Relaxed surfaces of CsRbBa3IrTa3O13 (Cmcm)

Miller indices refer to the conventional cell with roughly a = 5.7 Å, b = 39.5 Å, c = 5.7 Å. A slab's termination, or an adsorbate's site, needn't be the most stable one. Unless it was free, the lattice is the bulk crystal's, which may come from another functional.

A (010) slab (6 Ba, 2 Cs, 2 Ir, 26 O, 2 Rb and 6 Ta atoms), relaxed in r2SCAN+rVV10:
44
Lattice="5.7064 0 0 0 5.7074 0 0 0 33.636" pbc="T T F"
Cs 0 1.427 8.099
Rb 2.853 4.281 8.46
O 2.853 1.427 8.748
O 0 4.281 8.792
Ta 2.853 1.427 10.578
Ta 0 4.281 10.635
O 1.438 0.005 10.765
O 4.269 0.005 10.765
O 1.438 2.849 10.765
O 4.269 2.849 10.765
O 0 4.281 12.71
Ba 0 1.427 12.78
O 2.853 1.427 12.778
Ba 2.853 4.281 12.788
O 1.454 0.028 14.784
O 4.252 0.028 14.784
Ta 2.853 1.427 14.795
O 1.454 2.825 14.784
O 4.252 2.825 14.784
Ir 0 4.281 14.771
Ba 0 1.427 16.817
O 2.853 1.427 16.785
Ba 2.853 4.281 16.819
O 0 4.281 16.851
Ta 0 4.281 18.841
Ir 2.853 1.427 18.865
O 1.399 2.882 18.852
O 4.308 2.882 18.852
O 1.399 5.679 18.852
O 4.308 5.679 18.852
Ba 0 1.427 20.848
O 2.853 1.427 20.926
O 0 4.281 20.858
Ba 2.853 4.281 20.856
O 1.416 2.859 22.871
O 4.291 2.859 22.871
O 1.416 5.702 22.871
O 4.291 5.702 22.871
Ta 2.853 1.427 23.001
Ta 0 4.281 23.058
O 2.853 1.427 24.844
O 0 4.281 24.888
Rb 0 1.427 25.176
Cs 2.853 4.281 25.537

A (131) slab (18 Ba, 6 Cs, 6 Ir, 78 O, 6 Rb and 18 Ta atoms), relaxed in r2SCAN+rVV10:
132
Lattice="8.0708 0 0 -2.0188 20.6336 0 0 0 27.934" pbc="T T F"
O 5.044 12.095 8.149
Cs -1.066 20.557 8.299
O 1.007 5.301 8.383
O 5.046 5.378 8.414
O 0.834 15.934 8.544
Rb 3.001 20.521 8.52
Ba 2.968 7.022 8.935
Ba 7.118 7.019 8.933
O 4.994 15.729 8.921
Ta 5.156 13.693 8.998
O -1.011 13.882 9.073
O 3.015 13.851 9.051
Ir 1.124 14.147 9.189
O 5.086 2.594 9.449
O 5.042 8.927 9.513
O 1.024 9.049 9.478
O 0.96 2.61 9.55
O 0.987 19.045 9.682
O 4.975 19.082 9.708
Ta 5.046 4.355 9.941
Ba -0.984 10.903 9.944
Ba 3.068 10.931 9.944
Ta 1.003 4.39 9.981
Ta 1.019 17.228 9.997
O 2.971 17.148 10.073
O -1.048 17.204 10.126
Ta 5.063 17.256 10.056
O 3.036 4.538 10.253
O 7.051 4.576 10.27
O 0.97 12.761 10.625
O 5.044 13.089 10.772
O 1.015 6.451 10.854
O 5.037 6.498 10.912
Cs 3.019 1.537 11.234
Rb 7.054 1.764 11.309
Ir 1.012 8.426 11.401
O 3.065 8.436 11.403
Ta 5.045 8.419 11.36
O 7.027 8.425 11.394
Ba -1.009 14.797 11.58
Ba 3.059 14.801 11.575
O 5.052 10.376 11.927
O 0.983 16.755 11.897
O 5.013 16.762 11.901
O 1.01 10.387 11.998
O 5.047 3.83 12.095
O 1.01 3.873 12.181
Cs 3.04 19.105 12.51
O -0.966 12.271 12.643
O 2.988 12.265 12.619
Rb -1.014 18.933 12.559
Ba 3.016 5.872 12.662
Ba 7.068 5.88 12.669
Ta 1.01 12.224 12.656
Ir 5.049 12.304 12.679
O 1.015 14.205 13.215
O 1.002 7.784 13.426
O 5.048 7.877 13.356
O 5.052 14.294 13.379
O 1.003 1.319 13.491
O 5.044 1.364 13.511
Ta 1.005 3.111 13.911
Ta 5.042 3.184 13.866
O -1 16.198 13.887
O 3.014 16.189 13.896
O 3.018 3.252 14.047
O 7.074 3.261 14.038
Ba 3.068 9.724 13.965
Ba 7.02 9.726 13.969
Ta 1.013 16.339 14.023
Ta 5.046 16.266 14.068
O 1.014 18.13 14.443
O 5.044 18.086 14.423
O 1.015 11.666 14.508
O 5.036 5.156 14.555
O 5.04 11.573 14.578
O 1.002 5.245 14.719
Ir 5.04 7.145 15.255
Ta 1.007 7.226 15.278
O 2.983 7.179 15.291
O 7.101 7.185 15.315
Ba -0.999 13.578 15.272
Ba 3.02 13.57 15.265
Cs 7.048 0.345 15.424
Rb 3.031 0.517 15.375
O 1.007 15.576 15.753
O 5.041 15.62 15.839
O 1.008 9.063 15.936
O 1.034 2.694 16.037
O 5.075 2.688 16.033
O 5.036 9.073 16.007
Ba 7.029 4.648 16.359
Ba 3.027 4.653 16.354
O -1.047 11.014 16.531
Ir 1.006 11.024 16.533
O 3.061 11.024 16.54
Ta 5.043 11.03 16.574
Rb 3.034 17.686 16.625
Cs -1.002 17.913 16.7
O 5.051 12.952 17.022
O 1.002 12.999 17.08
O 5.044 6.361 17.162
O 1.048 6.689 17.309
O -1.018 14.911 17.681
O 3.037 14.873 17.664
O 3.066 2.246 17.808
Ta 0.998 2.221 17.937
Ta 5.025 2.194 17.878
O 7.117 2.301 17.861
Ba 3.001 8.547 17.99
Ba 7.02 8.519 17.99
Ta 1.014 15.06 17.953
Ta 5.042 15.094 17.993
O 5.113 0.368 18.226
O 1.031 0.405 18.252
O 5.046 10.523 18.421
O 1.057 16.84 18.384
O 0.993 10.4 18.456
O 5.002 16.856 18.485
Ir 0.894 5.303 18.745
O 3.028 5.568 18.861
O 7.073 5.599 18.883
Ta 4.932 5.757 18.936
O 5.094 3.721 19.013
Ba -0.951 12.427 18.999
Ba 2.97 12.431 19.001
O 1.183 3.516 19.39
Rb 5.068 19.563 19.414
O 5.042 14.071 19.52
O 1.011 14.149 19.551
Cs 1.065 19.526 19.635
O 5.044 7.355 19.785

A (201) slab (30 Ba, 10 Cs, 10 Ir, 130 O, 10 Rb and 30 Ta atoms), relaxed in r2SCAN+rVV10:
220
Lattice="12.7617 0 0 -6.3809 19.7258 0 0 0 29.1647" pbc="T T F"
O 5.471 4.23 7.936
O 5.513 7.256 7.867
O 6.01 17.185 8.098
O 4.875 11.987 8.246
O -1.648 11.967 8.291
Ir 6.64 12.04 8.418
O 6.469 14.069 8.403
O -1.593 15.984 8.396
Cs 0.193 1.518 8.475
O 6.602 10.041 8.613
Rb -0.033 18.29 8.619
O 6.366 1.535 8.848
Ba 0.023 13.948 8.839
Ba 0.105 5.922 8.882
Ta 6.657 8.21 8.865
Ba 0.006 9.992 8.855
Ta 6.572 3.341 9.025
Ta 6.658 15.799 9.041
O 8.439 7.692 9.131
O 8.377 3.969 9.291
O 8.31 12.034 9.314
O 1.916 7.832 9.408
O 1.867 11.891 9.434
O 1.875 3.998 9.453
O 1.937 15.848 9.52
O 10.404 2.081 9.613
O -4.354 16.043 9.593
Ba 3.963 5.807 9.681
Cs 3.844 18.278 9.705
O 10.398 5.768 9.816
Ir -2.428 7.842 9.784
Ta -2.515 11.938 9.909
Rb 3.828 1.303 10.042
O -2.535 9.897 9.991
Ba 3.815 10.092 9.993
Ba 3.754 13.764 10.036
Ta -2.367 16.153 10.029
Ta 10.201 3.824 10.175
O -2.472 13.915 10.18
O -2.438 17.999 10.155
O -0.619 3.92 10.615
O -0.558 7.879 10.613
O 5.87 7.916 10.578
O 5.793 3.849 10.674
O 5.722 15.815 10.697
O -0.691 11.86 10.785
O -0.597 15.925 10.923
O 5.728 11.957 10.977
O 1.265 1.806 11.177
Ta 1.35 3.662 11.254
O 1.274 5.882 11.324
Ta 1.366 7.871 11.276
O 1.304 9.855 11.304
Ta 1.358 16.048 11.286
Cs 7.855 1.111 11.37
Ba 7.744 5.951 11.408
Ir 1.27 11.91 11.373
O 1.273 13.95 11.411
O 1.399 17.904 11.356
Ba 7.76 9.982 11.454
Ba 7.779 13.837 11.523
Rb -4.968 18.26 11.466
O 3.224 3.819 11.941
O 9.566 3.812 11.927
O 3.215 7.862 11.886
O -3.236 11.872 11.976
O 3.217 11.921 12.045
O 9.516 7.844 12.139
O 3.239 15.852 12.075
O -3.187 15.923 12.153
O 5.168 1.869 12.532
O 5.142 5.77 12.546
Rb 11.537 1.482 12.578
Ta 5.128 3.712 12.636
Ir 5.138 7.843 12.589
Ba -1.307 9.863 12.588
Ba -1.289 13.885 12.643
O 5.113 17.903 12.553
Ba -1.223 5.913 12.656
O 5.092 9.91 12.687
Ta 5.107 11.898 12.732
Ta 5.09 16.066 12.73
Cs -1.214 18.468 12.683
O 5.104 13.931 12.763
O 0.647 3.84 13.195
O 7.046 3.852 13.215
O 0.652 7.864 13.199
O 7.055 7.854 13.312
O 0.644 11.913 13.329
O 6.992 15.919 13.332
O 6.963 11.893 13.418
O 0.696 15.938 13.398
Ba 2.547 5.835 13.84
Cs 2.565 1.285 13.884
O 8.941 1.806 13.88
O 8.93 5.809 13.899
Ba 2.546 9.865 13.908
Rb 2.575 18.276 13.948
Ta 8.905 3.648 14.009
Ta 8.948 7.864 13.968
O 8.935 9.839 13.986
Ir -3.834 11.895 13.989
Ba 2.532 13.879 13.955
O -3.847 13.953 14.015
Ta -3.804 16.045 13.988
O -3.827 17.898 14.049
O 4.484 3.758 14.544
O 10.83 3.832 14.468
O 4.492 7.815 14.496
O -1.953 7.837 14.597
O -1.876 11.889 14.568
O 4.449 15.968 14.621
O 4.44 11.911 14.669
O -1.898 15.894 14.696
O -0.002 1.827 15.115
O 0.018 5.773 15.15
Rb 6.357 1.449 15.216
Ta -0.025 3.681 15.176
Ba 6.4 5.847 15.21
Ir 0.004 7.831 15.175
O -0.002 9.887 15.178
Ta -0.015 11.862 15.196
Ta 0.027 16.078 15.156
Ba 6.386 9.861 15.257
O 0.002 13.917 15.265
Ba 6.385 13.891 15.324
O -0.009 17.919 15.285
Cs 6.367 18.44 15.28
O 1.97 7.833 15.747
O 1.941 3.807 15.832
O 8.237 3.787 15.767
O 8.289 7.813 15.836
O 1.877 11.872 15.852
O 1.887 15.873 15.949
O 8.28 11.862 15.965
O -4.476 15.886 15.969
Ta 3.842 3.66 16.435
O 3.829 5.795 16.401
Ta 3.826 7.828 16.432
Cs 10.146 1.258 16.481
Ba 10.221 5.841 16.522
O 3.84 9.816 16.477
Ba -2.606 13.813 16.509
Ta 3.804 16.014 16.529
O 3.82 1.823 16.612
Ba -2.522 9.863 16.577
Ir 3.794 11.883 16.576
O 3.79 13.956 16.619
O 3.764 17.857 16.633
Rb -2.605 18.243 16.587
O -0.642 3.803 17.011
O -0.583 11.882 17.026
O 5.693 3.874 17.09
O 5.715 7.805 17.12
O -0.593 7.854 17.188
O -0.634 15.913 17.238
O 5.708 15.907 17.223
O 5.718 11.863 17.278
Ba 1.153 5.889 17.642
Rb 1.139 1.466 17.698
Ba 1.172 9.743 17.711
O 7.534 1.821 17.808
O 7.66 5.775 17.753
Ir 7.663 7.815 17.791
Ba 1.189 13.775 17.757
O 7.658 13.843 17.84
Cs 1.077 18.615 17.794
Ta 7.575 3.678 17.879
O 7.628 9.871 17.86
Ta 7.566 11.855 17.888
Ta -5.179 16.064 17.91
O -5.094 17.92 17.988
O 9.529 3.8 18.242
O 3.204 7.769 18.188
O 9.624 7.866 18.38
O 3.21 3.911 18.467
O 3.139 15.877 18.491
O -3.271 11.847 18.552
O 3.063 11.81 18.586
O -3.21 15.806 18.55
O 11.371 1.727 19.01
O -1.357 5.81 18.985
Ta -1.269 15.901 18.99
Ta 11.299 3.573 19.136
Ba 5.179 5.962 19.128
Rb 5.104 18.423 19.123
Ba 5.117 9.634 19.172
O -1.294 9.829 19.174
Ta -1.314 7.787 19.256
O -1.466 13.957 19.349
Ir -1.401 11.884 19.381
Cs 5.088 1.448 19.459
Ba 4.969 13.919 19.484
O 0.525 3.683 19.572
O 6.995 3.878 19.645
O -1.472 17.645 19.551
O 7.065 7.835 19.73
O 7.058 15.728 19.712
O 7.016 11.894 19.757
O 0.622 7.692 19.85
O 0.556 15.757 19.874
O 0.494 12.034 20.034
Ta 2.274 3.927 20.124
Ta 2.361 16.384 20.14
Ba 8.91 5.777 20.325
Ba 8.927 9.733 20.31
Ta 2.276 11.515 20.3
Ba -3.934 13.803 20.283
O 2.566 18.191 20.317
Rb 8.965 1.436 20.546
O 2.33 9.685 20.551
Ir 2.292 7.686 20.747
Cs -4.023 18.208 20.69
O 10.526 3.741 20.768
O 2.463 5.657 20.762
O 4.058 7.739 20.919
O -2.181 7.758 20.874
O 2.923 2.541 21.067
O 3.462 15.496 21.229
O 3.42 12.47 21.298

A (111) slab (18 Ba, 6 Cs, 6 Ir, 78 O, 6 Rb and 18 Ta atoms), relaxed in r2SCAN+rVV10:
132
Lattice="8.0708 0 0 2.0173 19.8287 0 0 0 28.4233" pbc="T T F"
Ba 3.121 10.531 8.309
O 4.831 12.467 8.339
O 9.204 12.433 8.423
Ba 6.911 14.125 8.569
Ba 3.023 14.344 8.627
Cs 2.998 18.819 8.711
O 5.068 16.23 8.755
O 9.005 16.22 8.75
Rb 7.028 18.511 8.825
O 0.974 2.337 9.146
O 5.081 2.308 9.186
O 3.041 4.185 9.641
Ta 5.056 4.03 9.745
O 7.048 4.217 9.651
O 5.038 6.147 9.667
Ta 1.012 4.057 9.76
O 1.014 6.053 9.84
O 3.105 8.146 9.862
Ir 1.013 8.05 10.025
Ta 5.089 8.042 10.126
O 7.024 8.057 10.054
O 5.03 10.018 10.061
O 1.068 10.142 10.16
Ir 5.03 12.126 10.345
Ta 9.02 12.103 10.291
O 7.086 12.162 10.346
O 2.978 12.131 10.417
O 9.058 14.131 10.607
O 5.026 14.166 10.612
Ta 5.025 16.279 10.637
Ta 9.046 16.314 10.616
O 2.996 16.107 10.739
O 7.046 16.133 10.788
O 4.996 18.132 10.812
O 9.083 18.173 10.782
Cs 3.025 1.376 11.164
Rb 7.062 1.543 11.21
O 1.006 3.833 11.627
O 5.057 3.913 11.606
Ba 3.002 5.9 11.83
Ba 7.095 5.886 11.852
O 4.996 7.865 11.973
O 1.064 7.953 11.999
Ba 7.097 9.956 12.139
Ba 2.993 9.955 12.192
O 9.041 11.921 12.366
O 5.084 11.892 12.458
Ba 3 13.93 12.547
Ba 7.063 13.953 12.557
O 5.014 15.97 12.804
O 9.082 15.992 12.785
Rb 2.995 18.326 12.935
Cs 7.074 18.504 12.962
O 1.025 1.63 13.421
O 5.048 1.718 13.375
O 3.017 3.685 13.608
O 7.089 3.672 13.621
Ta 1.021 3.436 13.709
Ta 5.048 3.525 13.724
O 5.053 5.608 13.829
O 1.011 5.706 13.791
O 2.986 7.689 14.037
Ir 5.047 7.667 14.035
O 7.104 7.698 13.977
Ta 1.004 7.703 14.057
O 1.008 9.685 14.197
O 5.045 9.733 14.226
O 3.067 11.729 14.386
Ta 5.05 11.716 14.366
O 7.021 11.72 14.446
Ir 9.077 11.751 14.388
O 5.042 13.712 14.633
O 9.071 13.81 14.594
Ta 9.076 15.893 14.699
Ta 5.032 15.982 14.714
O 3.036 15.733 14.815
O 7.035 15.746 14.803
O 9.076 17.7 15.048
O 5.029 17.788 15.002
Cs 7.05 0.914 15.462
Rb 3.059 1.092 15.488
O 1.04 3.448 15.619
O 5.042 3.426 15.638
Ba 3.053 5.488 15.877
Ba 7.061 5.465 15.866
O 0.969 7.526 15.965
O 5.083 7.498 16.058
Ba 3.06 9.463 16.231
Ba 7.028 9.462 16.284
O 4.99 11.465 16.424
O 9.128 11.553 16.451
Ba 3.052 13.518 16.593
Ba 7.029 13.532 16.571
O 9.067 15.505 16.817
O 5.047 15.585 16.796
Rb 7.062 17.875 17.213
Cs 3.028 18.042 17.26
O 5.041 1.245 17.641
O 1.058 1.286 17.611
O 7.078 3.286 17.635
O 3.057 3.311 17.684
Ta 1.028 3.139 17.787
Ta 5.078 3.104 17.807
O 1.027 5.252 17.811
O 5.067 5.287 17.816
O 3.076 7.287 18.007
Ir 1.023 7.292 18.078
Ta 5.104 7.315 18.132
O 7.039 7.256 18.078
O 4.985 9.276 18.264
Ta 9.035 11.376 18.297
O 1.023 9.4 18.362
Ir 5.04 11.369 18.398
O 7.1 11.361 18.369
O 2.948 11.272 18.562
O 5.04 13.365 18.583
Ta 5.041 15.361 18.664
Ta 9.068 15.388 18.679
O 9.087 13.271 18.756
O 3.012 15.233 18.782
O 7.076 15.201 18.773
O 9.044 17.11 19.238
O 5.079 17.081 19.278
Rb 7.096 0.907 19.599
Cs 3.055 0.599 19.712
O 0.986 3.188 19.668
O 5.12 3.198 19.673
Ba 3.03 5.075 19.796
Ba 7.213 5.293 19.854
O 4.921 6.986 20
O 1.223 6.951 20.084
Ba 2.933 8.887 20.114

A (111) slab (18 Ba, 6 Cs, 6 Ir, 78 O, 6 Rb and 18 Ta atoms), relaxed in r2SCAN+rVV10 with the first 46 atoms held:
132
Lattice="8.0708 0 0 2.0173 19.8287 0 0 0 28.4166" pbc="T T F"
O 1.009 9.676 12.198
O 5.044 9.742 12.204
O 3.066 11.732 12.408
Ta 5.044 11.723 12.407
O 7.023 11.732 12.408
Ir 9.08 11.744 12.409
O 5.044 13.729 12.612
O 9.08 13.792 12.619
O 3.039 15.727 12.813
O 7.05 15.726 12.82
Ta 9.08 15.85 12.829
Ta 5.044 15.919 12.836
O 5.044 17.745 13.023
O 9.08 17.683 13.017
Cs 7.062 0.921 13.33
Rb 3.027 1.113 13.35
O 1.013 3.487 13.58
O 5.041 3.485 13.605
Ba 3.027 5.492 13.798
Ba 7.062 5.488 13.798
O 1.009 7.485 13.962
O 5.045 7.477 14.041
Ba 3.027 9.504 14.208
Ba 7.062 9.504 14.208
O 5.044 11.531 14.376
O 9.081 11.523 14.455
Ba 3.027 13.519 14.619
Ba 7.062 13.515 14.619
O 5.049 15.523 14.811
O 9.076 15.52 14.836
Rb 7.062 17.894 15.067
Cs 3.027 18.087 15.086
O 1.01 1.324 15.4
O 5.045 1.262 15.394
Ta 5.045 3.089 15.58
Ta 1.01 3.158 15.587
O 3.04 3.281 15.596
O 7.05 3.281 15.604
O 1.01 5.215 15.798
O 5.045 5.279 15.804
Ir 1.01 7.263 16.007
O 3.067 7.275 16.009
Ta 5.045 7.285 16.01
O 7.023 7.275 16.008
O 1.01 9.332 16.219
O 5.045 9.265 16.212
O 5.301 14.42 7.591
O 9.146 10.604 7.946
O 9.183 14.245 8.071
Ta 8.941 12.32 8.491
O 3.111 12.441 8.523
O 7.047 12.465 8.532
O 5.078 17.782 8.506
O 9.178 17.812 8.5
Ir 4.934 12.868 8.564
Ta 5.04 16.027 8.84
O 3.103 15.868 8.924
Ta 9.071 16.054 8.869
Cs 3.027 1.719 8.982
O 7.121 15.91 8.959
Rb 7.054 1.857 9.195
O 0.996 4.02 9.646
O 5.055 3.978 9.621
Ba 3.092 5.919 9.862
Ba 6.997 5.913 9.866
O 5.03 7.941 9.909
O 1.004 7.853 10.018
Ba 2.997 9.863 10.019
Ba 7.003 9.828 10.052
O 5.07 11.843 10.351
O 9.087 12.049 10.357
Ba 2.997 13.906 10.772
Ba 7.064 13.914 10.782
O 5.074 15.87 10.795
O 9.128 15.889 10.784
Rb 3.039 18.277 10.766
Cs 7.065 18.46 10.764
O 1.038 1.67 11.208
O 5.011 1.705 11.244
Ta 1.014 3.51 11.475
Ta 5.039 3.552 11.486
O 3.018 3.72 11.596
O 7.068 3.684 11.593
O 1.002 5.708 11.807
O 5.048 5.653 11.774
Ta 1.008 7.704 11.944
O 2.987 7.699 11.951
Ir 5.04 7.703 11.956
O 7.095 7.701 11.954
O 2.994 11.306 16.462
Ir 5.049 11.304 16.461
O 7.103 11.308 16.466
Ta 9.082 11.304 16.473
O 9.088 13.299 16.609
O 5.042 13.355 16.643
O 3.022 15.323 16.824
O 7.072 15.288 16.821
Ta 5.051 15.456 16.931
Ta 9.076 15.497 16.941
O 5.079 17.302 17.173
O 9.051 17.338 17.209
O 0.962 3.118 17.632
O 5.016 3.138 17.621
Ba 3.026 5.094 17.635
Ba 7.092 5.101 17.645
Cs 3.025 0.547 17.653
Rb 7.051 0.731 17.651
O 1.003 6.958 18.06
O 5.02 7.164 18.065
Ba 7.093 9.145 18.398
Ba 3.087 9.18 18.365
O 9.085 11.154 18.398
O 5.059 11.066 18.508
Ba 3.093 13.095 18.551
Ba 6.998 13.089 18.555
O 5.034 15.03 18.796
O 9.094 14.987 18.771
Rb 3.035 17.151 19.222
Cs 7.062 17.288 19.434
Ta 1.019 2.953 19.547
O 2.969 3.097 19.458
O 6.986 3.14 19.492
Ta 5.05 2.981 19.577
O 0.912 1.195 19.917
O 5.011 1.226 19.911
Ir 5.155 6.14 19.853
O 3.043 6.542 19.884
O 6.979 6.566 19.894
Ta 1.148 6.687 19.925
O 0.906 4.762 20.346
O 0.943 8.403 20.47
O 4.789 4.587 20.826

A (201) slab (30 Ba, 10 Cs, 10 Ir, 130 O, 10 Rb and 30 Ta atoms), relaxed in r2SCAN+rVV10:
220
Lattice="12.7617 0 0 -6.3809 19.7258 0 0 0 29.1252" pbc="T T F"
O 5.807 16.668 7.831
O 4.872 4.008 8.096
O 4.845 7.93 8.208
O -1.473 11.95 8.218
O -1.53 16.023 8.298
Cs 0.208 1.626 8.498
Rb -0.035 18.41 8.568
Ba 0.076 13.992 8.743
O 6.506 1.868 8.825
Ba 0.108 9.969 8.806
Ba 0.068 5.873 8.921
O 8.57 11.971 8.937
O 6.456 13.794 8.919
Ta 6.418 3.691 8.995
O 6.603 5.894 8.975
Ta 6.484 7.801 9.014
Ta 6.666 15.641 9.018
O 6.641 9.82 9.086
Ir 6.748 11.747 9.149
O 8.518 7.864 9.216
O 1.977 11.845 9.346
O 8.42 3.936 9.399
O 1.948 15.879 9.432
O -4.318 16.069 9.38
O 1.808 3.962 9.528
O 1.826 7.772 9.471
Cs 3.898 18.23 9.571
O 10.481 2.086 9.721
Ba 3.821 5.776 9.78
Ir -2.429 7.879 9.766
Ta -2.401 11.943 9.812
Rb 3.851 1.606 9.852
O 10.4 5.805 9.885
Ba 3.792 9.767 9.922
O -2.399 9.875 9.925
Ta -2.349 16.188 9.911
Ba 3.694 13.821 10.004
O -2.417 18.024 10.044
O -2.41 13.911 10.065
Ta 10.138 3.825 10.234
O 5.455 11.838 10.556
O -0.63 3.965 10.715
O -0.611 7.835 10.652
O -0.616 11.862 10.73
O 5.794 15.981 10.654
O 5.755 3.857 10.772
O 5.892 7.802 10.811
O -0.575 15.954 10.828
O 1.224 1.787 11.229
Ta 1.368 16.101 11.201
O 1.435 17.948 11.242
Cs 7.801 1.213 11.276
Ta 1.277 3.641 11.326
Ta 1.315 7.835 11.345
O 1.293 9.824 11.301
Ir 1.325 11.887 11.289
O 1.314 13.952 11.307
O 1.249 5.869 11.417
Ba 7.883 9.764 11.447
Rb -4.938 18.296 11.362
Ba 7.717 5.867 11.48
Ba 7.88 13.874 11.481
O -3.207 11.851 11.838
O 3.181 7.841 11.947
O 3.178 3.824 12.021
O 9.564 3.809 12.023
O 3.241 11.89 11.97
O -3.183 15.936 12.02
O 3.277 15.868 11.955
O 9.499 7.756 12.24
Ba -1.244 13.913 12.539
O 5.159 13.88 12.53
O 5.125 17.945 12.521
Rb 11.485 1.451 12.603
O 5.119 1.868 12.614
Ba -1.317 9.854 12.575
O 5.106 9.891 12.618
Ta 5.097 11.863 12.624
Ta 5.125 16.116 12.642
Cs -1.201 18.522 12.582
Ta 5.083 3.708 12.684
O 5.094 5.763 12.708
Ba -1.265 5.881 12.725
Ir 5.106 7.812 12.697
O 0.654 11.893 13.212
O 6.991 11.863 13.151
O 7.016 15.918 13.243
O 0.609 3.817 13.289
O 7.017 3.834 13.301
O 0.63 7.864 13.271
O 0.734 15.986 13.284
O 7.023 7.82 13.429
Ba 2.552 13.914 13.845
Cs 2.535 1.27 13.89
O 8.91 1.773 13.923
Ba 2.501 5.811 13.929
Ba 2.529 9.857 13.905
Ir -3.82 11.884 13.864
O -3.806 13.956 13.898
Ta -3.762 16.077 13.889
O -3.806 17.922 13.927
Rb 2.587 18.335 13.876
O 8.915 5.782 14.036
Ta 8.942 7.822 14.046
O 8.942 9.816 13.989
Ta 8.866 3.607 14.068
O -1.877 11.899 14.464
O 4.525 11.907 14.491
O 4.485 15.943 14.502
O 4.447 3.783 14.623
O 10.8 3.794 14.567
O 4.408 7.819 14.634
O -1.867 15.932 14.558
O -1.952 7.827 14.661
O -0.01 9.909 15.136
Ta -0.009 11.904 15.079
O 0.017 13.944 15.089
Ta 0.066 16.118 15.058
Rb 6.346 1.391 15.249
O -0.023 1.804 15.198
Ta -0.067 3.648 15.236
O -0.023 5.769 15.227
Ba 6.404 9.869 15.22
Ba 6.431 13.915 15.197
O 0.023 17.953 15.202
Cs 6.398 18.456 15.235
Ba 6.38 5.812 15.28
Ir -0.009 7.842 15.261
O 1.909 11.905 15.696
O 8.198 3.74 15.841
O -4.438 15.909 15.836
O 1.916 15.891 15.824
O 1.916 3.808 15.882
O 8.278 7.833 15.913
O 8.302 11.861 15.854
O 1.942 7.862 15.974
Ir 3.826 11.914 16.428
Ba -2.564 13.845 16.4
O 3.838 13.962 16.418
Ta 3.85 16.018 16.441
Cs 10.133 1.204 16.544
Ta 3.808 3.61 16.483
Ta 3.835 7.863 16.501
O 3.827 9.835 16.507
O 3.813 17.858 16.511
Rb -2.552 18.274 16.522
O 3.807 1.781 16.604
O 3.774 5.846 16.596
Ba 10.176 5.813 16.586
Ba -2.512 9.872 16.55
O -0.567 11.97 16.885
O -0.646 3.789 17.105
O -0.632 15.917 17.102
O 5.754 15.901 17.104
O 5.655 3.858 17.17
O 5.692 7.836 17.155
O 5.752 11.885 17.178
O -0.622 7.875 17.287
Ba 1.052 5.851 17.644
Ba 1.215 13.859 17.645
Ba 1.049 9.961 17.679
O 7.683 13.857 17.708
Rb 1.109 1.43 17.763
O 7.618 5.774 17.818
Ir 7.608 7.838 17.836
O 7.639 9.901 17.824
Ta 7.617 11.891 17.78
Ta -5.107 16.085 17.799
Cs 1.132 18.513 17.849
O 7.497 1.778 17.883
Ta 7.564 3.625 17.924
O -5.054 17.939 17.896
O 9.507 3.771 18.297
O 3.041 11.924 18.314
O 9.548 7.864 18.395
O -3.199 15.761 18.41
O 3.177 15.868 18.353
O 3.138 3.745 18.471
O -3.218 11.891 18.473
O 3.478 7.887 18.569
Ta -1.206 15.901 18.891
O 11.349 1.701 19.081
O -1.419 5.815 19.06
Ba 5.239 5.905 19.121
Ta 11.281 3.538 19.215
O -1.43 9.85 19.201
Ba 5.14 9.959 19.203
O -1.468 13.921 19.24
Ta -1.428 7.783 19.313
Ba 5.112 13.95 19.346
Rb 5.082 18.119 19.273
Ir -1.4 11.847 19.359
O -1.549 17.64 19.404
Cs 5.035 1.496 19.554
O 7.124 15.764 19.597
O 0.489 3.657 19.745
O 6.984 3.847 19.693
O 7.106 11.954 19.654
O 0.513 15.789 19.726
O 6.956 7.881 19.779
O 0.414 11.861 19.909
Ir 2.184 7.979 19.976
O 2.292 9.906 20.039
Ta 2.266 4.085 20.107
Ta 2.449 11.925 20.111
Ta 2.515 16.035 20.131
O 2.476 5.931 20.206
O 0.362 7.755 20.188
O 2.329 13.831 20.15
Ba -3.897 13.853 20.204
Ba 8.824 9.757 20.319
O 2.426 17.858 20.3
Ba 8.857 5.734 20.382
Rb 8.968 1.316 20.558
Cs -4.038 18.1 20.627
O 10.463 3.703 20.827
O -2.356 7.776 20.907
O 4.087 11.796 20.917
O 4.06 15.717 21.029
O 3.126 3.058 21.294
